Relaxed surfaces of CoAu3Sb8 (R-3)

Miller indices refer to the conventional cell with roughly a = 9.4 Å, c = 11.5 Å. A slab's termination, or an adsorbate's site, needn't be the most stable one. Unless it was free, the lattice is the bulk crystal's, which may come from another functional.

A (10-11) slab with CO added as an adsorbate (Au6CCo2OSb16), relaxed in RPBE with the first 12 atoms held:
26
Lattice="6.6922 0 0 0.0037 6.6922 0 0 0 26.0785" pbc="T T F"
Sb 1.353 0.898 6.033
Sb 4.759 2.39 5.957
Au 3.812 0.028 6.991
Au 0.451 3.326 7.02
Sb 3.017 4.109 7.526
Sb 6.354 5.928 7.749
Sb 2.36 0.761 9.448
Sb 5.919 2.36 9.462
Co 0 0 10.222
Au 3.348 3.346 10.222
Sb 0.777 4.332 10.983
Sb 4.336 5.931 10.996
Sb 0.77 0.736 12.558
Sb 4.129 2.557 12.745
Au 6.683 3.298 13.494
Au 3.424 0.019 13.557
Sb 2.412 4.267 14.388
Sb 5.981 5.865 14.59
Sb 6.313 2.34 16.148
Sb 2.822 0.687 16.232
Au 3.826 3.26 16.734
Co 0.361 6.663 16.878
Sb 1.351 4.325 17.453
Sb 4.726 5.704 17.737
C 0.596 0.538 18.525
O 0.742 0.91 19.619
